Relaxed structures from a DFT study of these cases:
- Si in place of one Rh atom in the top plane of the Rh(110) surface
- Si in place of one Rh atom 1.2 Å below the Rh(110) surface
- Si in place of one Rh atom 4.0 Å below the Rh(110) surface
- Si in place of one Rh atom 5.2 Å below the Rh(110) surface

They can include metastable forms, forms that only their symmetry keeps from distorting, and reference structures, such as a clean host or a free molecule. Many lattices were held, and may come from another functional. Learned potentials proposed many of the starting structures, and made any amorphous part.

A slab (47 Rh and 1 Si atoms), relaxed in rev-vdW-DF2 with the first 12 atoms held:
48
Lattice="8.0755 0 0 -2.6918 7.6136 0 0 0 22.9" pbc="T T F"
Rh 5.832 0.634 5.5
Rh 1.346 1.903 5.5
Rh 4.935 3.172 5.5
Rh 0.449 4.441 5.5
Rh 4.038 5.71 5.5
Rh -0.449 6.979 5.5
Rh 0 0 6.846
Rh 3.589 1.269 6.846
Rh -0.897 2.538 6.846
Rh 2.692 3.807 6.846
Rh -1.794 5.076 6.846
Rh 1.794 6.345 6.846
Rh 5.83 0.633 8.14
Rh 1.348 1.905 8.14
Rh 4.933 3.169 8.134
Rh 0.455 4.441 8.138
Rh 4.032 5.711 8.138
Rh -0.447 6.983 8.134
Rh 3.589 1.269 9.534
Rh 7.175 2.541 9.542
Rh 2.693 3.808 9.541
Rh -1.795 5.076 9.489
Rh 1.794 6.344 9.541
Rh -2.689 7.61 9.542
Rh 5.835 0.635 10.822
Rh 1.343 1.903 10.822
Rh 4.93 3.17 10.82
Rh 0.447 4.442 10.815
Rh 4.04 5.709 10.815
Rh -0.444 6.981 10.821
Rh -1.795 5.076 12.131
Rh 8.074 0.002 12.198
Rh 3.589 1.269 12.174
Rh -0.895 2.536 12.198
Rh 2.702 3.806 12.182
Rh 1.784 6.345 12.182
Rh 5.842 0.645 13.577
Rh 1.336 1.893 13.577
Rh 4.939 3.192 13.584
Rh 0.432 4.46 13.573
Rh 4.055 5.692 13.573
Rh -0.452 6.96 13.584
Si -1.795 5.076 14.563
Rh 3.589 1.269 14.778
Rh -0.913 2.597 14.806
Rh 2.667 3.795 14.772
Rh 1.819 6.357 14.772
Rh 5.4 7.555 14.806

A slab (47 Rh and 1 Si atoms), relaxed in rev-vdW-DF2 with the first 12 atoms held:
48
Lattice="8.0755 0 0 -2.6918 7.6136 0 0 0 22.9" pbc="T T F"
Rh 5.832 0.634 5.5
Rh 1.346 1.903 5.5
Rh 4.935 3.172 5.5
Rh 0.449 4.441 5.5
Rh 4.038 5.71 5.5
Rh -0.449 6.979 5.5
Rh 0 0 6.846
Rh 3.589 1.269 6.846
Rh -0.897 2.538 6.846
Rh 2.692 3.807 6.846
Rh -1.794 5.076 6.846
Rh 1.794 6.345 6.846
Rh 5.83 0.637 8.136
Rh 1.35 1.906 8.14
Rh 4.935 3.172 8.129
Rh 0.445 4.439 8.14
Rh 4.04 5.708 8.136
Rh -0.449 6.979 8.135
Rh 0 0.002 9.53
Rh 3.589 1.275 9.542
Rh 7.166 2.536 9.536
Rh 2.704 3.809 9.536
Rh 6.281 5.07 9.542
Rh 1.794 6.343 9.53
Rh 5.83 0.626 10.808
Rh 1.347 1.907 10.809
Rh 0.447 4.438 10.809
Rh 4.04 5.718 10.808
Rh -0.449 6.979 10.812
Rh 4.935 3.172 10.895
Rh 0.027 0.006 12.172
Rh 3.582 1.271 12.186
Rh -0.891 2.541 12.18
Rh 2.686 3.804 12.18
Rh -1.788 5.074 12.186
Rh 1.768 6.338 12.172
Rh 5.846 0.608 13.516
Rh 4.024 5.737 13.516
Rh 1.344 1.906 13.585
Si 4.935 3.173 13.567
Rh 0.45 4.439 13.585
Rh -0.449 6.979 13.592
Rh 7.055 2.552 14.748
Rh 2.814 3.794 14.748
Rh 3.68 1.36 14.753
Rh 6.19 4.985 14.753
Rh 1.816 6.357 14.755
Rh 5.363 7.602 14.755

A slab (47 Rh and 1 Si atoms), relaxed in rev-vdW-DF2 with the first 12 atoms held:
48
Lattice="8.0755 0 0 -2.6918 7.6136 0 0 0 22.9" pbc="T T F"
Rh 5.832 0.634 5.5
Rh 1.346 1.903 5.5
Rh 4.935 3.172 5.5
Rh 0.449 4.441 5.5
Rh 4.038 5.71 5.5
Rh -0.449 6.979 5.5
Rh 0 0 6.846
Rh 3.589 1.269 6.846
Rh -0.897 2.538 6.846
Rh 2.692 3.807 6.846
Rh -1.794 5.076 6.846
Rh 1.794 6.345 6.846
Rh 5.835 0.631 8.139
Rh 1.355 1.906 8.133
Rh 4.935 3.173 8.148
Rh 0.439 4.439 8.133
Rh 4.035 5.714 8.139
Rh -0.449 6.979 8.133
Rh 3.609 1.296 9.54
Rh 7.152 2.549 9.541
Rh 2.718 3.796 9.541
Rh 6.261 5.049 9.54
Rh 1.794 6.346 9.536
Rh -2.691 7.612 9.536
Rh 5.825 0.66 10.813
Rh 1.34 1.899 10.804
Si 4.935 3.173 10.826
Rh 0.455 4.446 10.804
Rh 4.046 5.685 10.813
Rh -0.449 6.979 10.807
Rh 0.005 0.003 12.167
Rh 3.594 1.28 12.164
Rh 7.17 2.544 12.165
Rh 2.7 3.801 12.165
Rh 6.276 5.065 12.164
Rh 1.789 6.342 12.167
Rh 4.935 3.172 13.463
Rh 5.833 0.629 13.555
Rh 1.352 1.904 13.569
Rh 0.442 4.441 13.569
Rh 4.037 5.716 13.555
Rh -0.449 6.979 13.575
Rh 3.584 1.272 14.751
Rh 7.169 2.537 14.755
Rh 2.701 3.808 14.755
Rh -1.79 5.073 14.751
Rh 1.804 6.346 14.755
Rh 5.374 7.612 14.755

A slab (47 Rh and 1 Si atoms), relaxed in rev-vdW-DF2 with the first 12 atoms held:
48
Lattice="8.0755 0 0 -2.6918 7.6136 0 0 0 22.9" pbc="T T F"
Rh 5.832 0.634 5.5
Rh 1.346 1.903 5.5
Rh 4.935 3.172 5.5
Rh 0.449 4.441 5.5
Rh 4.038 5.71 5.5
Rh -0.449 6.979 5.5
Rh 0 0 6.846
Rh 3.589 1.269 6.846
Rh -0.897 2.538 6.846
Rh 2.692 3.807 6.846
Rh -1.794 5.076 6.846
Rh 1.794 6.345 6.846
Rh 5.833 0.635 8.136
Rh 1.355 1.917 8.138
Rh 4.925 3.179 8.139
Rh 0.459 4.435 8.139
Rh 4.029 5.697 8.138
Rh -0.449 6.979 8.136
Rh 0 0 9.531
Rh 3.581 1.297 9.523
Rh 7.172 2.533 9.534
Si 2.692 3.807 9.499
Rh -1.788 5.081 9.534
Rh 1.803 6.316 9.523
Rh 5.83 0.632 10.8
Rh 1.364 1.932 10.786
Rh 4.908 3.182 10.793
Rh 0.476 4.432 10.793
Rh 4.02 5.682 10.786
Rh -0.446 6.982 10.8
Rh 0 0 12.172
Rh 3.592 1.268 12.163
Rh -0.889 2.542 12.169
Rh 2.692 3.807 12.159
Rh 6.273 5.072 12.169
Rh 1.792 6.346 12.163
Rh 1.338 1.902 13.524
Rh 4.046 5.712 13.524
Rh 5.832 0.636 13.55
Rh 4.936 3.173 13.557
Rh 0.448 4.44 13.557
Rh -0.449 6.978 13.55
Rh 0 0 14.76
Rh 3.583 1.272 14.751
Rh -0.898 2.539 14.753
Rh 2.692 3.807 14.76
Rh -1.794 5.075 14.753
Rh 1.801 6.342 14.751
